Relaxed structures from a DFT study of these cases, among others:
- the reaction Hf(NMe2)2* + F* + Ga(NMe2)3(g) → Hf(NMe2)3* + GaF(NMe2)2(g) at a top Hf atom (originally bonded to 6 F) on HfF4(100)
- the etch reaction HfF4(s) + 3 HNMe2(g) → HfF(NMe2)3(g) + 3 HF(g) of bulk HfF4 (C2/c)
- the reaction Hf* + 4 F* + 3 Ga(NMe2)3(g) → Hf vacancy + HfF(NMe2)3(g) + 3 GaF(NMe2)2(g) at a top Hf atom (originally bonded to 6 F) on HfF4(100)
- a top Hf atom (originally bonded to 6 F) carrying 3 NMe2 (the surface has 3 F fewer) on HfF4(100)
- a top Hf atom (originally bonded to 6 F) carrying 2 NMe2 (the surface has 2 F fewer) on HfF4(100)
- the reaction Hf* + 4 F* → Hf vacancy + HfF4(g) at a top Hf atom (originally bonded to 6 F) on HfF4(100)
- the reaction Hf* + 4 F* + 3 HNMe2(g) → Hf vacancy + HfF(NMe2)3(g) + 3 HF(g) at a top Hf atom (originally bonded to 6 F) on HfF4(100)
- the reaction Hf(NMe2)2* + F* + HNMe2(g) → Hf(NMe2)3* + HF(g) at a top Hf atom (originally bonded to 6 F) on HfF4(100)

They can include metastable forms and reference structures, such as a clean host or a free molecule. Learned potentials proposed many of the starting structures, and made any amorphous part.

A slab (C6F125H18Hf32N3), relaxed in r2SCAN+rVV10 with the first 54 atoms held:
184
Lattice="12.5099 0 0 -3.1301 12.1119 0 0 0 32.5" pbc="T T F"
F 6.862 3.337 6
F -0.847 4.198 6.009
F -0.958 9.393 6
F 3.844 10.254 6.009
F 12.185 1.041 6.611
F 3.534 3.062 6.595
F 4.365 7.097 6.611
F 8.224 9.118 6.595
F 9.27 5.714 6.898
F 1.45 11.769 6.898
F 7.005 0.626 7.086
F -0.815 6.682 7.086
F 9.272 3.13 7.294
F 1.452 9.186 7.294
Hf 7.364 2.529 7.61
Hf 10.753 4.718 7.566
Hf -0.456 8.585 7.61
Hf 2.933 10.774 7.566
F 1.586 2.205 8.095
F 6.276 8.261 8.095
F 4.196 5.037 8.199
F 8.885 11.093 8.199
F 5.468 2.561 8.308
F 10.158 8.617 8.308
F 11.482 2.902 8.389
F 3.661 8.958 8.389
Hf -0.117 1.059 8.47
Hf 3.429 3.119 8.461
Hf 4.573 7.115 8.47
Hf 8.118 9.175 8.461
F 7.421 4.031 8.985
F -0.319 5.206 9.028
F -0.399 10.087 8.985
F 4.371 11.262 9.028
F 1.973 4.347 9.243
F 6.662 10.404 9.243
F 10.512 0.708 9.254
F 3.602 1.217 9.28
F 8.157 1.512 9.276
F 6.129 6.044 9.302
F 2.691 6.764 9.254
F 8.292 7.274 9.28
F 0.337 7.568 9.277
F -1.691 12.1 9.302
F 9.638 5.04 9.384
F 1.818 11.096 9.384
F 0.243 1.979 10.409
F 4.248 3.604 10.396
Hf 7.881 5.522 10.368
Hf 1.084 5.927 10.354
F 4.932 8.034 10.41
F 8.938 9.661 10.396
Hf 0.06 11.578 10.368
Hf 5.774 11.983 10.354
F 7.171 0.279 11.447
F 2.795 5.42 11.398
F -0.668 6.352 11.404
F 5.302 10.245 11.436
F -1.542 10.651 11.405
F 7.46 11.451 11.423
F 4.673 0.41 11.509
F 2.285 0.907 11.514
F 9.452 1.51 11.503
F 8.659 3.903 11.451
F 0.614 4.214 11.454
F 6.291 4.613 11.451
F 9.349 6.43 11.51
F 6.976 6.98 11.538
F 1.617 7.583 11.496
F 0.842 9.984 11.469
Hf 0.919 2.279 12.347
F 2.783 3.077 12.301
Hf 4.367 4.435 12.308
Hf 5.595 8.339 12.335
Hf 9.07 10.48 12.313
F -0.006 0.39 12.364
F 4.698 6.456 12.373
F 7.465 9.135 12.388
F 11.417 2.577 12.701
F 3.601 8.635 12.701
F 9.847 8.61 12.716
F 5.164 2.601 12.753
F -0.273 8.132 13.043
Hf 5.941 0.725 13.128
F 7.558 2.055 13.068
Hf 9.437 2.854 13.102
F 10.311 4.758 13.081
Hf 10.691 6.764 13.105
Hf 1.611 8.919 13.126
F 2.515 10.807 13.079
F 0.908 3.593 13.939
F 3.162 4.852 13.931
F 5.546 9.721 13.911
F -2.132 10.781 13.898
F 4.061 0.495 14.032
F 9.705 0.961 14.019
F 1.674 1.203 13.987
F 8.052 4.17 13.983
F 5.656 4.831 14.012
F -0.235 5.792 13.989
F 8.699 6.617 13.979
F 1.893 7.052 13.979
F 0.259 10.206 14.033
F 7.849 10.957 13.994
F 6.27 7.298 14.102
F 4.381 11.876 14.07
F 6.054 1.654 15.022
F 10.128 3.21 15.02
Hf 7.215 5.687 15.012
F -1.734 7.536 15.02
F 2.388 9.244 15.083
Hf 6.105 11.332 15.105
Hf -0.71 11.717 15.09
Hf 1.5 5.289 15.16
F 0.603 0.043 16.011
F 6.952 9.616 16.003
F 2.262 3.6 16.129
F 8.937 5.299 16.129
F 8.305 0.834 16.193
F 6.645 4.128 16.249
F -0.145 4.423 16.23
F 0.514 6.902 16.191
F -1.186 9.961 16.176
F 4.523 10.473 16.223
F 1.014 11.198 16.179
F 2.868 6.023 16.262
F 2.831 1.093 16.408
F 7.428 11.994 16.502
F 7.015 7.003 16.586
Hf 6.84 2.088 16.947
Hf 10.467 4.091 16.964
Hf -0.964 8.074 16.97
F 9.427 8.386 16.955
Hf 2.603 10.165 16.963
F 11.276 2.207 17.071
F 6.088 0.148 17.164
F 4.829 2.686 17.173
F 8.669 3.037 17.226
F 10.888 6.134 17.322
F 0.885 9.048 17.395
F 3.457 8.429 17.535
Hf 7.566 8.665 17.775
Hf 12.111 0.392 17.872
Hf 2.893 2.589 17.881
H 4.714 5.966 17.915
F 0.967 1.986 18.116
F 8.289 10.457 18.264
F 5.793 9.207 18.406
F -1.973 11.61 18.527
H 6.316 5.613 18.64
F 6.821 2.074 18.82
F 10.549 4.047 18.833
F 2.565 4.209 18.793
C 5.237 5.72 18.844
F -1.188 8.27 18.82
F 2.928 10.37 18.885
H 4.891 4.729 19.171
F 8.026 7.585 19.242
F 3.531 1.467 19.257
F 11.125 0.778 19.431
Hf 3.966 8.455 19.725
H 5.491 11.102 19.836
N 4.996 6.711 19.867
H 0.757 6.425 20.335
H 2.419 5.83 20.505
N 2.237 7.916 20.602
H 0.361 8.905 20.655
C 1.716 6.585 20.85
C 5.385 10.918 20.907
H 6.697 6.157 20.999
H 1.759 9.933 21.019
C 5.615 6.3 21.118
C 1.342 8.932 21.144
N 4.695 9.666 21.168
H 6.393 10.928 21.344
H 4.834 11.77 21.328
H 5.188 5.35 21.47
H 1.531 6.431 21.922
H 5.462 7.05 21.894
H 1.181 8.77 22.218
C 4.455 9.494 22.588
H 3.864 8.595 22.773
H 3.908 10.351 23.006
H 5.398 9.404 23.145

A slab (C6F125H18Hf32N3), relaxed in r2SCAN+rVV10 with the first 54 atoms held:
184
Lattice="12.5099 0 0 -3.1301 12.1119 0 0 0 32.5" pbc="T T F"
F 6.862 3.337 6
F -0.847 4.198 6.009
F -0.958 9.393 6
F 3.844 10.254 6.009
F 12.185 1.041 6.611
F 3.534 3.062 6.595
F 4.365 7.097 6.611
F 8.224 9.118 6.595
F 9.27 5.714 6.898
F 1.45 11.769 6.898
F 7.005 0.626 7.086
F -0.815 6.682 7.086
F 9.272 3.13 7.294
F 1.452 9.186 7.294
Hf 7.364 2.529 7.61
Hf 10.753 4.718 7.566
Hf -0.456 8.585 7.61
Hf 2.933 10.774 7.566
F 1.586 2.205 8.095
F 6.276 8.261 8.095
F 4.196 5.037 8.199
F 8.885 11.093 8.199
F 5.468 2.561 8.308
F 10.158 8.617 8.308
F 11.482 2.902 8.389
F 3.661 8.958 8.389
Hf -0.117 1.059 8.47
Hf 3.429 3.119 8.461
Hf 4.573 7.115 8.47
Hf 8.118 9.175 8.461
F 7.421 4.031 8.985
F -0.319 5.206 9.028
F -0.399 10.087 8.985
F 4.371 11.262 9.028
F 1.973 4.347 9.243
F 6.662 10.404 9.243
F 10.512 0.708 9.254
F 3.602 1.217 9.28
F 8.157 1.512 9.276
F 6.129 6.044 9.302
F 2.691 6.764 9.254
F 8.292 7.274 9.28
F 0.337 7.568 9.277
F -1.691 12.1 9.302
F 9.638 5.04 9.384
F 1.818 11.096 9.384
F 0.243 1.979 10.409
F 4.248 3.604 10.396
Hf 7.881 5.522 10.368
Hf 1.084 5.927 10.354
F 4.932 8.034 10.41
F 8.938 9.661 10.396
Hf 0.06 11.578 10.368
Hf 5.774 11.983 10.354
F 7.174 0.281 11.445
F 2.792 5.418 11.403
F -0.67 6.357 11.396
F 5.299 10.244 11.437
F -1.542 10.652 11.406
F 7.453 11.447 11.425
F 4.674 0.412 11.505
F 2.284 0.911 11.509
F 9.459 1.514 11.501
F 8.665 3.906 11.454
F 0.611 4.216 11.462
F 6.29 4.612 11.451
F 9.352 6.425 11.509
F 6.976 6.978 11.539
F 1.617 7.579 11.5
F 0.841 9.978 11.461
Hf 0.919 2.281 12.347
F 2.784 3.078 12.301
Hf 4.367 4.435 12.31
Hf 5.594 8.338 12.335
Hf 9.066 10.479 12.312
F -0.012 0.39 12.352
F 4.696 6.454 12.373
F 7.463 9.133 12.387
F 11.423 2.579 12.718
F 3.601 8.632 12.704
F 9.85 8.608 12.714
F 5.166 2.602 12.751
F -0.272 8.136 13.047
Hf 5.941 0.725 13.125
F 7.56 2.052 13.065
Hf 9.439 2.85 13.105
F 10.317 4.756 13.097
Hf 10.697 6.761 13.1
Hf 1.612 8.923 13.123
F 2.52 10.806 13.059
F 3.164 4.842 13.948
F 5.544 9.718 13.916
F -2.144 10.782 13.895
F 4.068 0.493 14.024
F 9.697 0.95 14.011
F 1.667 1.192 13.966
F 0.932 3.582 13.965
F 8.052 4.168 13.973
F 5.657 4.83 14.012
F -0.206 5.794 13.962
F 8.7 6.618 13.967
F 1.904 7.066 13.992
F 0.259 10.221 14.014
F 7.841 10.948 13.997
F 6.269 7.296 14.098
F 4.371 11.872 14.079
F 6.061 1.658 15.019
F 10.112 3.191 15.03
Hf 7.223 5.687 15
F -1.727 7.509 15.02
F 2.369 9.275 15.083
Hf 6.096 11.33 15.109
Hf -0.716 11.718 15.076
Hf 1.503 5.301 15.172
F 0.613 0.049 16.019
F 6.929 9.634 16.031
F 8.954 5.295 16.113
F -1.195 9.953 16.137
F 8.305 0.833 16.197
F 6.661 4.133 16.25
F -0.178 4.45 16.206
F 0.509 6.903 16.202
F 4.507 10.475 16.237
F 0.987 11.217 16.195
F 2.827 1.146 16.318
F 2.222 3.655 16.264
F 2.88 6.046 16.257
F 7.437 12.015 16.484
F 7.063 7.008 16.561
Hf 6.843 2.092 16.943
F 9.404 8.405 16.895
Hf 10.464 4.097 16.971
Hf -0.986 8.084 16.966
Hf 2.579 10.179 16.968
F 11.3 2.224 17.081
F 4.833 2.687 17.148
F 6.081 0.156 17.167
F 8.674 3.036 17.243
F 10.875 6.153 17.359
F 0.851 9.064 17.399
F 3.383 8.419 17.507
H 5.078 6.108 17.757
Hf 7.572 8.656 17.783
Hf 12.098 0.389 17.875
Hf 2.927 2.512 17.903
F 0.989 1.954 18.153
F 8.211 10.472 18.284
F 5.751 8.978 18.4
F -2.012 11.558 18.518
F 6.799 2.094 18.817
F 10.557 4.056 18.841
H 5.029 4.719 18.842
H 6.457 5.747 18.844
C 5.358 5.761 18.755
F -1.302 8.398 18.79
F 2.932 10.363 18.894
F 3.583 1.177 19.064
F 2.794 4.001 19.057
H 1.936 6.145 19.235
F 8.097 7.603 19.251
F 11.133 0.8 19.438
H 0.334 6.841 19.588
Hf 3.819 8.385 19.708
N 4.735 6.579 19.761
C 1.343 6.667 19.987
N 1.977 7.915 20.368
H 1.227 5.988 20.844
H 0.195 8.962 20.811
H 4.246 4.993 21.073
C 4.772 5.956 21.076
N 4.7 9.519 21.127
H 3.289 11.087 21.19
H 6.36 8.226 21.291
C 1.151 8.688 21.276
H 6.76 9.953 21.334
H 4.97 11.605 21.341
H 5.805 5.783 21.411
C 6.019 9.2 21.646
H 1.658 9.606 21.576
C 4.256 10.813 21.611
H 4.289 6.597 21.822
H 0.926 8.12 22.189
H 6.025 9.181 22.745
H 4.162 10.816 22.706

A slab (C6F125H18Hf32N3), relaxed in r2SCAN+rVV10 with the first 54 atoms held:
184
Lattice="12.5099 0 0 -3.1301 12.1119 0 0 0 32.5" pbc="T T F"
F 6.862 3.337 6
F -0.847 4.198 6.009
F -0.958 9.393 6
F 3.844 10.254 6.009
F 12.185 1.041 6.611
F 3.534 3.062 6.595
F 4.365 7.097 6.611
F 8.224 9.118 6.595
F 9.27 5.714 6.898
F 1.45 11.769 6.898
F 7.005 0.626 7.086
F -0.815 6.682 7.086
F 9.272 3.13 7.294
F 1.452 9.186 7.294
Hf 7.364 2.529 7.61
Hf 10.753 4.718 7.566
Hf -0.456 8.585 7.61
Hf 2.933 10.774 7.566
F 1.586 2.205 8.095
F 6.276 8.261 8.095
F 4.196 5.037 8.199
F 8.885 11.093 8.199
F 5.468 2.561 8.308
F 10.158 8.617 8.308
F 11.482 2.902 8.389
F 3.661 8.958 8.389
Hf -0.117 1.059 8.47
Hf 3.429 3.119 8.461
Hf 4.573 7.115 8.47
Hf 8.118 9.175 8.461
F 7.421 4.031 8.985
F -0.319 5.206 9.028
F -0.399 10.087 8.985
F 4.371 11.262 9.028
F 1.973 4.347 9.243
F 6.662 10.404 9.243
F 10.512 0.708 9.254
F 3.602 1.217 9.28
F 8.157 1.512 9.276
F 6.129 6.044 9.302
F 2.691 6.764 9.254
F 8.292 7.274 9.28
F 0.337 7.568 9.277
F -1.691 12.1 9.302
F 9.638 5.04 9.384
F 1.818 11.096 9.384
F 0.243 1.979 10.409
F 4.248 3.604 10.396
Hf 7.881 5.522 10.368
Hf 1.084 5.927 10.354
F 4.932 8.034 10.41
F 8.938 9.661 10.396
Hf 0.06 11.578 10.368
Hf 5.774 11.983 10.354
F 7.177 0.322 11.443
F 8.679 3.888 11.412
F 6.29 4.596 11.423
F 2.774 5.401 11.429
F -0.656 6.353 11.435
F 0.841 9.96 11.441
F -1.531 10.655 11.411
F 7.46 11.455 11.424
F 4.68 0.399 11.485
F 2.288 0.923 11.512
F 9.435 1.519 11.507
F 0.608 4.202 11.451
F 9.347 6.424 11.532
F 6.974 6.972 11.528
F 1.63 7.569 11.503
F 5.295 10.256 11.451
F 0 0.388 12.341
Hf 0.914 2.277 12.34
F 2.787 3.081 12.348
Hf 4.381 4.425 12.312
F 4.689 6.446 12.35
Hf 5.605 8.326 12.334
Hf 9.08 10.481 12.305
F 7.475 9.131 12.357
F 5.179 2.578 12.742
F 11.424 2.565 12.74
F 3.611 8.622 12.713
F 9.872 8.625 12.715
F 2.519 10.8 13.038
Hf 5.947 0.706 13.121
Hf 9.415 2.883 13.097
F 10.369 4.746 13.076
Hf 10.653 6.768 13.145
F -0.255 8.103 13.093
Hf 1.61 8.917 13.103
F 7.552 2.065 13.179
F 8.066 4.307 13.834
F 4.015 0.501 13.932
F 0.917 3.644 13.941
F 5.649 4.795 13.945
F 5.593 9.683 13.929
F -2.133 10.818 13.916
F 9.728 0.942 13.964
F 1.636 1.231 14
F 3.183 4.843 14.009
F -0.242 5.815 14.044
F 8.749 6.628 14.046
F 1.93 7.005 14.01
F 0.246 10.234 13.957
F 7.878 10.923 13.98
F 4.424 11.828 14.007
F 6.293 7.279 14.062
F 10.062 3.16 15.037
F 2.333 9.238 15.007
F 6 1.425 15.071
Hf 1.481 5.278 15.12
Hf 7.134 5.674 15.087
F -1.726 7.606 15.067
Hf 6.137 11.338 15.054
Hf -0.654 11.729 15.064
F 6.833 3.74 15.918
F 0.747 0.093 16.099
F 6.973 9.727 16.086
F 1.094 11.201 16.124
F 8.367 0.788 16.159
F 2.177 3.602 16.194
F -0.188 4.434 16.164
F 8.874 5.131 16.151
F 0.571 6.867 16.222
F -1.098 9.976 16.159
F 4.569 10.459 16.211
F 2.999 1.184 16.301
F 5.556 5.941 16.394
F 7.682 7.227 16.405
F 7.548 12.105 16.361
F 2.889 5.907 16.467
Hf 6.9 1.974 16.949
Hf 10.45 4.07 16.957
Hf -0.909 8.08 16.983
Hf 2.66 10.101 16.952
F 11.412 2.262 17.109
F 3.42 8.248 17.133
F 6.156 0.085 17.21
F 4.916 2.777 17.173
F 10.824 6.146 17.209
F 9.599 8.643 17.279
F 8.754 2.897 17.363
F 0.903 9.036 17.358
H 7.034 4.913 17.735
Hf 3.007 2.589 17.828
Hf 7.625 8.712 17.79
Hf 12.091 0.371 17.871
H 1.143 5.476 18.039
F 5.747 8.167 18.015
F 1.154 1.815 18.165
Hf 4.228 6.406 18.24
F 7.867 10.638 18.331
F -2.177 11.342 18.551
F 6.799 1.991 18.833
H 0.79 3.929 18.818
F 10.611 4.139 18.833
N 2.883 4.518 18.845
C 7.068 5.099 18.798
F 2.846 10.253 18.822
C 1.418 4.826 18.863
F -0.891 7.971 18.865
H 7.879 5.812 19.007
F 3.665 1.381 19.123
H 7.35 4.166 19.294
N 5.786 5.578 19.288
H 1.543 7.364 19.256
F 11.286 0.972 19.467
F 8.014 8.089 19.532
H 1.154 5.327 19.793
N 3.582 7.425 19.838
C 2.169 7.677 20.091
C 3.214 4.061 20.232
H 1.983 8.743 20.234
H 4.236 3.694 20.28
H 5.461 8.098 20.534
H 2.531 3.267 20.564
H 4.168 9.312 20.554
C 5.912 5.583 20.749
C 4.4 8.254 20.715
H 3.107 4.896 20.928
H 1.821 7.151 20.991
H 6.152 4.573 21.107
H 6.735 6.237 21.064
H 5.001 5.912 21.235
H 4.199 8.025 21.77

A slab (C6F125H18Hf32N3), relaxed in r2SCAN+rVV10 with the first 54 atoms held:
184
Lattice="12.5099 0 0 -3.1301 12.1119 0 0 0 32.5" pbc="T T F"
F 6.862 3.337 6
F -0.847 4.198 6.009
F -0.958 9.393 6
F 3.844 10.254 6.009
F 12.185 1.041 6.611
F 3.534 3.062 6.595
F 4.365 7.097 6.611
F 8.224 9.118 6.595
F 9.27 5.714 6.898
F 1.45 11.769 6.898
F 7.005 0.626 7.086
F -0.815 6.682 7.086
F 9.272 3.13 7.294
F 1.452 9.186 7.294
Hf 7.364 2.529 7.61
Hf 10.753 4.718 7.566
Hf -0.456 8.585 7.61
Hf 2.933 10.774 7.566
F 1.586 2.205 8.095
F 6.276 8.261 8.095
F 4.196 5.037 8.199
F 8.885 11.093 8.199
F 5.468 2.561 8.308
F 10.158 8.617 8.308
F 11.482 2.902 8.389
F 3.661 8.958 8.389
Hf -0.117 1.059 8.47
Hf 3.429 3.119 8.461
Hf 4.573 7.115 8.47
Hf 8.118 9.175 8.461
F 7.421 4.031 8.985
F -0.319 5.206 9.028
F -0.399 10.087 8.985
F 4.371 11.262 9.028
F 1.973 4.347 9.243
F 6.662 10.404 9.243
F 10.512 0.708 9.254
F 3.602 1.217 9.28
F 8.157 1.512 9.276
F 6.129 6.044 9.302
F 2.691 6.764 9.254
F 8.292 7.274 9.28
F 0.337 7.568 9.277
F -1.691 12.1 9.302
F 9.638 5.04 9.384
F 1.818 11.096 9.384
F 0.243 1.979 10.409
F 4.248 3.604 10.396
Hf 7.881 5.522 10.368
Hf 1.084 5.927 10.354
F 4.932 8.034 10.41
F 8.938 9.661 10.396
Hf 0.06 11.578 10.368
Hf 5.774 11.983 10.354
F 7.171 0.326 11.436
F 8.677 3.89 11.42
F 6.289 4.597 11.419
F 2.763 5.392 11.439
F -0.659 6.357 11.42
F 0.847 9.962 11.446
F 5.298 10.26 11.446
F -1.526 10.656 11.421
F 7.469 11.454 11.404
F 4.684 0.399 11.477
F 2.292 0.923 11.52
F 9.426 1.51 11.531
F 0.601 4.197 11.456
F 9.346 6.428 11.526
F 6.976 6.978 11.522
F 1.637 7.565 11.504
F 0.009 0.387 12.326
Hf 0.909 2.278 12.342
Hf 4.381 4.426 12.318
F 4.68 6.445 12.333
Hf 5.607 8.325 12.327
Hf 9.079 10.483 12.303
F 2.782 3.078 12.358
F 7.48 9.134 12.373
F 5.169 2.574 12.742
F 3.612 8.626 12.703
F 9.884 8.634 12.717
F 11.42 2.556 12.762
Hf 5.95 0.708 13.109
Hf 9.406 2.896 13.114
F 10.378 4.746 13.068
Hf 10.654 6.766 13.135
F -0.247 8.098 13.082
Hf 1.618 8.907 13.105
F 2.511 10.803 13.051
F 7.538 2.084 13.179
F 4.002 0.496 13.907
F 8.085 4.327 13.862
F 5.656 4.795 13.931
F 5.582 9.689 13.911
F -2.149 10.825 13.945
F 7.86 11.003 13.933
F 9.712 0.987 14.015
F 1.606 1.211 14.025
F 0.92 3.626 13.957
F 3.179 4.83 14.031
F -0.212 5.805 14
F 8.753 6.643 14.039
F 1.941 7.004 14.026
F 6.264 7.281 14.042
F 0.239 10.217 13.961
F 4.436 11.836 13.976
F 2.337 9.236 15.006
Hf 6.122 11.325 15.046
Hf -0.626 11.716 15.043
F 5.989 1.404 15.069
F 10.061 3.206 15.067
Hf 1.468 5.276 15.128
Hf 7.115 5.714 15.111
F -1.694 7.555 15.056
F 6.868 3.728 15.911
F 7.096 9.759 15.954
F -0.246 4.437 16.135
F 1.103 11.203 16.118
F 0.824 0.055 16.217
F 8.356 0.775 16.16
F 2.098 3.572 16.244
F 8.855 5.206 16.204
F 0.544 6.837 16.233
F -1.11 9.983 16.184
F 4.572 10.438 16.177
F 3.018 1.195 16.263
F 10.647 0.03 16.396
F 5.504 5.843 16.367
F 7.547 7.282 16.363
F 2.864 5.884 16.494
Hf 6.905 1.971 16.939
Hf 10.408 4.135 16.966
Hf -0.947 8.08 16.987
Hf 2.671 10.083 16.962
F 11.411 2.295 17.124
F 4.911 2.799 17.131
F 3.456 8.252 17.148
F 6.17 0.076 17.226
F 9.558 8.453 17.171
F 10.854 6.134 17.31
F 0.907 9.016 17.311
F 8.764 2.89 17.363
Hf 12.043 0.482 17.777
Hf 3.048 2.577 17.815
H 7.033 4.906 17.767
Hf 7.569 8.869 17.821
H 1.108 5.385 18.036
F 5.798 7.919 18.029
F 9.012 10.638 18.086
F 1.223 1.601 18.229
Hf 4.26 6.382 18.255
F 6.544 10.402 18.4
F 6.753 2.058 18.815
H 0.769 3.817 18.78
F 10.611 4.077 18.844
C 7.069 5.126 18.825
F 2.75 10.244 18.838
N 2.848 4.449 18.861
C 1.381 4.726 18.853
F -0.925 8.115 18.874
H 7.795 5.936 18.991
F 3.697 1.333 19.086
H 1.529 7.27 19.237
H 7.461 4.241 19.335
N 5.751 5.473 19.33
F 11.434 0.787 19.525
F 8.122 8.221 19.515
H 1.084 5.203 19.787
N 3.556 7.369 19.844
C 2.138 7.6 20.079
C 3.172 3.995 20.249
H 1.933 8.664 20.211
H 4.199 3.642 20.305
H 5.427 8.057 20.544
H 2.496 3.194 20.578
H 4.128 9.258 20.57
C 4.364 8.201 20.728
C 5.875 5.483 20.788
H 3.052 4.831 20.942
H 1.787 7.075 20.978
H 6.676 6.164 21.104
H 6.144 4.482 21.153
H 4.955 5.792 21.271
H 4.164 7.962 21.781

A molecule (C6FH18HfN3), relaxed in r2SCAN+rVV10:
29
C6FH18HfN3
Hf 0.405 -0.567 -0.355
F 1.406 -1.973 -1.23
N -1.473 -1.168 0.069
C -1.549 -2.453 0.741
C -2.776 -0.619 -0.226
H -2.083 -3.201 0.14
H -2.059 -2.374 1.711
H -0.545 -2.852 0.936
H -3.358 -0.453 0.691
H -3.365 -1.292 -0.866
H -2.675 0.338 -0.739
N 1.281 -0.022 1.378
C 2.704 0.246 1.272
C 0.798 0.082 2.735
H 3.046 0.141 0.234
H 3.3 -0.449 1.88
H 2.951 1.268 1.592
H -0.27 -0.139 2.774
H 1.318 -0.616 3.406
H 0.95 1.093 3.139
N 0.279 1.07 -1.525
C 0.599 2.463 -1.313
C -0.146 0.798 -2.887
H -0.271 3.108 -1.499
H 1.402 2.801 -1.984
H 0.924 2.623 -0.285
H 0.628 1.065 -3.62
H -1.06 1.351 -3.147
H -0.364 -0.269 -3.023
